Relaxed crystal structures

(C6H16O3N2)Cl2·H2O (P1), relaxed in r2SCAN+rVV10:
{"group": "P1", "cell": {"a": 5.407, "b": 7.357, "c": 7.958, "alpha": 79.45, "beta": 72.36, "gamma": 69.53}, "sites": [["C", "1a", 0, 0, 0], ["C", "1a", 0.0113, 0.1223, 0.8224], ["C", "1a", 0.286, 0.9007, 0.0244], ["C", "1a", 0.4772, 0.488, 0.5917], ["C", "1a", 0.7304, 0.237, 0.7924], ["C", "1a", 0.7551, 0.3714, 0.6228], ["H", "1a", 0.1219, 0.2241, 0.8152], ["H", "1a", 0.1298, 0.023, 0.7193], ["H", "1a", 0.2077, 0.3286, 0.3372], ["H", "1a", 0.2442, 0.4592, 0.1665], ["H", "1a", 0.3138, 0.7115, 0.4177], ["H", "1a", 0.346, 0.5714, 0.7039], ["H", "1a", 0.377, 0.3924, 0.5693], ["H", "1a", 0.6123, 0.6957, 0.9419], ["H", "1a", 0.6029, 0.3282, 0.9008], ["H", "1a", 0.608, 0.7181, 0.4438], ["H", "1a", 0.6123, 0.5579, 0.3181], ["H", "1a", 0.6245, 0.1367, 0.786], ["H", "1a", 0.6377, 0.1889, 0.1576], ["H", "1a", 0.8571, 0.4731, 0.632], ["H", "1a", 0.8565, 0.0361, 0.2687], ["H", "1a", 0.9049, 0.1351, 0.4918], ["H", "1a", 0.9202, 0.2337, 0.142], ["H", "1a", 0.9045, 0.8888, 0.0085], ["O", "1a", 0.3421, 0.3862, 0.2549], ["O", "1a", 0.3697, 0.9481, 0.1303], ["O", "1a", 0.4289, 0.7628, 0.9165], ["O", "1a", 0.9234, 0.266, 0.4721], ["N", "1a", 0.5058, 0.6275, 0.4316], ["N", "1a", 0.8438, 0.121, 0.1501], ["Cl", "1a", 0.8629, 0.8566, 0.5078], ["Cl", "1a", 0.9368, 0.5317, 0.0228]]}

Si4ON5H (Cm), relaxed in r2SCAN+rVV10:
{"group": "Cm", "cell": {"a": 5.443, "b": 9.024, "c": 4.828, "beta": 89.46}, "sites": [["Si", "4b", 0.153, 0.1736, 0.282], ["Si", "4b", 0.8444, 0.1765, 0.7834], ["N", "4b", 0.1303, 0.2064, 0.6327], ["N", "4b", 0.8785, 0.2195, 0.1298], ["O", "2a", 0.2143, 0, 0.2185], ["N", "2a", 0.7453, 0, 0.7162], ["H", "2a", 0.5665, 0, 0.6575]]}

Al2SiO5 (Pnnm), relaxed in r2SCAN+rVV10:
{"group": "Pnnm", "cell": {"a": 7.766, "b": 7.881, "c": 5.552}, "sites": [["Al", "4e", 0, 0, 0.2419], ["Al", "4g", 0.3701, 0.1386, 0.5], ["Si", "4g", 0.2464, 0.2509, 0], ["O", "4g", 0.4219, 0.3629, 0.5], ["O", "4g", 0.4256, 0.3614, 0], ["O", "4g", 0.1031, 0.3999, 0], ["O", "8h", 0.2294, 0.1325, 0.2397]]}

B24C3O2 (Cm), relaxed in r2SCAN+rVV10:
{"group": "Cm", "cell": {"a": 8.751, "b": 5.479, "c": 10.173, "beta": 120.48}, "sites": [["C", "2a", 0.996, 0, 0.1655], ["B", "2a", 0.0061, 0, 0.8397], ["B", "4b", 0.8298, 0.1633, 0.0074], ["B", "4b", 0.164, 0.1642, 1.0032], ["B", "2a", 0.194, 0, 0.1651], ["B", "2a", 0.8014, 0, 0.843], ["B", "4b", 0.9394, 0.2608, 0.9052], ["B", "4b", 0.0586, 0.2591, 0.105], ["B", "2a", 1.0097, 0, 0.6773], ["B", "2a", 0.0146, 0, 0.3387], ["B", "4b", 0.8498, 0.1633, 0.5156], ["B", "4b", 0.1826, 0.1641, 0.5073], ["B", "2a", 0.2117, 0, 0.6709], ["B", "2a", 0.8179, 0, 0.3516], ["B", "4b", 0.9525, 0.2565, 0.411], ["B", "4b", 0.0741, 0.2602, 0.6102], ["C", "2a", 0.6229, 0, 0.2052], ["B", "2a", 0.5065, 0, 0.2659], ["C", "2a", 0.3801, 0, 0.314], ["O", "2a", 0.6313, 0, 0.6962], ["O", "2a", 0.3831, 0, 0.8211]]}

B12OS (R3m), relaxed in r2SCAN+rVV10:
{"group": "R3m", "cell": {"a": 5.608, "c": 12.306}, "sites": [["B", "9b", 0.1089, 0.8911, 0.887], ["B", "9b", 0.8937, 0.1063, 0.1158], ["B", "9b", 0.1595, 0.8405, 0.6434], ["B", "9b", 0.8272, 0.1728, 0.3602], ["S", "3a", 0, 0, 0.4121], ["O", "3a", 0, 0, 0.638]]}

B24C3O2 (Cm), relaxed in r2SCAN+rVV10:
{"group": "Cm", "cell": {"a": 8.745, "b": 5.487, "c": 8.767, "beta": 87.73}, "sites": [["C", "2a", 0.898, 0, 0.162], ["B", "2a", 0.0965, 0, 0.161], ["B", "4b", -0.001, 0.2585, 0.1013], ["B", "4b", 0.1685, 0.1635, -0.0009], ["B", "4b", 0.831, 0.1627, 0.0027], ["B", "2a", 0.8991, 0, 0.836], ["B", "2a", 0.1066, 0, 0.8371], ["B", "4b", 0.0019, 0.2599, 0.9019], ["B", "2a", 0.8087, 0, 0.3349], ["B", "2a", 0.6035, 0, 0.3477], ["B", "4b", 0.7005, 0.2561, 0.4069], ["B", "4b", 0.532, 0.1629, 0.5114], ["B", "4b", 0.8704, 0.1638, 0.504], ["B", "2a", 0.8029, 0, 0.6712], ["B", "2a", 0.5962, 0, 0.6708], ["B", "4b", 0.6999, 0.2596, 0.6057], ["C", "2a", 0.5005, 0, 0.2009], ["B", "2a", 0.3459, 0, 0.2618], ["C", "2a", 0.1891, 0, 0.31], ["O", "2a", 0.5079, 0, 0.8201], ["O", "2a", 0.194, 0, 0.69]]}
